Relaxed structures: Pm-3n Nb3Te(100) on Pnma NiSi(001)

2 cells of Nb3Te(100) on 3 of NiSi(001), with [010] along [100]; the film is strained by −2.8% and −5.0% in the plane and +2.2% along its normal. The learned potential PET-MAD placed the film on the substrate, for up to three pairs of terminations. DFT then relaxed up to 6 Å on each side of the interface, with the rest of the substrate held and the rest of the film rigid, and the same atoms of each slab alone.

The interface (30 Nb, 30 Ni, 30 Si and 10 Te atoms), relaxed in r2SCAN+rVV10:
100
Lattice="0 5.109 0 -9.9855 0 0 0 0 40.32" pbc="T T F"
Si -7.488 0.936 7.14
Si -4.159 0.936 7.14
Si -0.831 0.936 7.14
Ni -9.154 2.421 7.556
Ni -5.825 2.421 7.556
Ni -2.497 2.421 7.556
Ni -9.153 5.022 8.219
Ni -5.824 5.022 8.219
Ni -2.496 5.022 8.219
Si -7.489 3.463 8.694
Si -4.161 3.463 8.694
Si -0.832 3.463 8.694
Si -9.153 1.612 9.711
Si -5.825 1.612 9.711
Si -2.496 1.612 9.711
Ni -7.489 0.024 10.267
Ni -4.161 0.024 10.267
Ni -0.832 0.024 10.267
Ni -7.489 2.599 10.927
Ni -4.161 2.599 10.927
Ni -0.832 2.599 10.927
Si -9.153 4.193 11.524
Si -5.824 4.193 11.524
Si -2.496 4.193 11.524
Si -7.489 0.914 12.438
Si -4.161 0.914 12.438
Si -0.832 0.914 12.438
Ni -9.153 2.513 13.027
Ni -5.825 2.513 13.027
Ni -2.496 2.513 13.027
Ni -9.153 5.068 13.709
Ni -5.825 5.068 13.709
Ni -2.496 5.068 13.709
Si -7.489 3.469 14.298
Si -4.161 3.469 14.298
Si -0.832 3.469 14.298
Si -9.105 1.623 15.247
Si -2.544 1.623 15.247
Si -5.825 1.654 15.208
Ni -0.832 0.061 15.75
Ni -7.409 0.018 15.883
Ni -4.24 0.018 15.883
Ni -0.832 2.616 16.417
Ni -7.438 2.57 16.514
Ni -4.211 2.57 16.514
Si -9.153 4.184 17.033
Si -2.497 4.184 17.033
Si -5.824 4.173 17.297
Si -0.832 1 17.919
Si -7.543 0.898 18.128
Si -4.106 0.897 18.128
Ni -9.129 2.479 18.49
Ni -2.522 2.479 18.491
Ni -5.822 2.529 18.852
Ni -9.482 4.92 19.211
Ni -2.167 4.919 19.211
Ni -5.826 0.069 19.446
Si -7.567 3.779 19.788
Si -4.083 3.783 19.793
Si -0.832 3.012 19.967
Nb -8.202 1.377 20.81
Nb -3.44 1.379 20.812
Nb -0.829 0.044 21.751
Nb -5.821 2.596 21.899
Nb -5.82 0.103 22.321
Te -8.368 3.904 22.427
Te -3.273 3.904 22.429
Nb -0.828 2.555 22.471
Nb -8.308 1.337 23.598
Nb -3.333 1.337 23.599
Te -5.821 1.342 24.996
Te -0.828 1.282 25.031
Nb -7.071 3.881 24.987
Nb -4.57 3.881 24.988
Nb -9.555 3.864 25.059
Nb -2.085 3.864 25.06
Nb -8.309 1.326 26.353
Nb -3.332 1.326 26.354
Nb -5.821 0.061 27.726
Nb -0.828 0.061 27.726
Nb -5.82 2.588 27.724
Nb -0.827 2.588 27.724
Te -8.317 3.88 27.723
Te -3.324 3.88 27.723
Nb -8.315 1.326 29.078
Nb -3.322 1.326 29.078
Te -5.819 1.324 30.317
Te -0.826 1.324 30.317
Nb -9.558 3.879 30.431
Nb -7.077 3.878 30.433
Nb -4.566 3.879 30.431
Nb -2.085 3.878 30.433
Nb -8.315 1.324 31.834
Nb -3.322 1.324 31.834
Nb -5.819 0.11 32.878
Nb -0.827 0.11 32.878
Nb -5.819 2.546 32.875
Nb -0.827 2.546 32.875
Te -8.316 3.878 33.339
Te -3.323 3.878 33.339

The strained slab of Pm-3n Nb3Te(100) alone (30 Nb and 10 Te atoms), relaxed in r2SCAN+rVV10:
40
Lattice="0 5.109 0 -9.9855 0 0 0 0 25.6" pbc="T T F"
Nb -8.311 1.214 6.664
Nb -3.318 1.214 6.664
Te -8.31 3.769 7.741
Te -3.317 3.769 7.741
Nb -5.814 2.438 7.917
Nb -0.821 2.438 7.917
Nb -5.814 5.1 7.918
Nb -0.821 5.1 7.918
Nb -8.31 1.215 9.216
Nb -3.317 1.215 9.216
Nb -9.54 3.769 10.535
Nb -7.079 3.769 10.534
Nb -4.548 3.769 10.535
Nb -2.087 3.769 10.534
Te -5.814 1.215 10.592
Te -0.821 1.215 10.592
Nb -8.31 1.215 11.919
Nb -3.317 1.215 11.919
Nb -5.813 2.478 13.277
Nb -0.82 2.478 13.277
Te -8.31 3.77 13.276
Te -3.317 3.77 13.276
Nb -5.814 5.06 13.278
Nb -0.821 5.06 13.278
Nb -8.308 1.215 14.63
Nb -3.315 1.215 14.63
Te -5.811 1.214 15.869
Te -0.819 1.214 15.869
Nb -9.551 3.769 15.984
Nb -7.07 3.768 15.986
Nb -4.558 3.769 15.984
Nb -2.077 3.768 15.986
Nb -8.307 1.214 17.386
Nb -3.314 1.214 17.386
Nb -5.812 0 18.43
Nb -0.819 0 18.43
Nb -5.812 2.436 18.428
Nb -0.819 2.436 18.428
Te -8.308 3.768 18.892
Te -3.316 3.768 18.892
